Relaxed structures: Fm-3m Al(110) on Fd-3m MgAl2O4(110)

4 cells of Al(110) on 1 of MgAl2O4(110), with [1-10] along [1-10]; the film is strained by +1.3% and +1.3% in the plane and −0.8% along its normal. The learned potential PET-MAD placed the film on the substrate, for up to three pairs of terminations. DFT then relaxed up to 6 Å on each side of the interface, with the rest of the substrate held and the rest of the film rigid, and the same atoms of each slab alone.

The strained slab of Fm-3m Al(110) alone (Al36), relaxed in r2SCAN+rVV10:
36
Lattice="5.7005 0 0 0 8.0617 0 0 0 25.6" pbc="T T F"
Al 2.822 0.9 7.141
Al 5.672 0.9 7.141
Al 2.822 4.931 7.141
Al 5.672 4.931 7.141
Al 1.396 2.915 8.422
Al 4.247 2.915 8.422
Al 1.396 6.946 8.422
Al 4.247 6.946 8.422
Al 2.821 0.9 9.912
Al 5.671 0.9 9.912
Al 2.821 4.931 9.912
Al 5.671 4.931 9.912
Al 1.395 2.916 11.304
Al 4.245 2.916 11.304
Al 1.395 6.946 11.304
Al 4.245 6.947 11.304
Al 2.82 0.9 12.793
Al 5.67 0.9 12.793
Al 2.82 4.931 12.793
Al 5.67 4.931 12.793
Al 1.394 2.914 14.217
Al 4.245 2.914 14.217
Al 1.394 6.945 14.217
Al 4.245 6.945 14.217
Al 2.82 0.899 15.569
Al 5.67 0.899 15.569
Al 2.82 4.93 15.569
Al 5.67 4.93 15.569
Al 1.392 2.915 17.035
Al 4.242 2.915 17.035
Al 1.392 6.946 17.035
Al 4.242 6.946 17.035
Al 2.818 0.897 18.319
Al 5.668 0.897 18.319
Al 2.818 4.928 18.319
Al 5.668 4.928 18.319
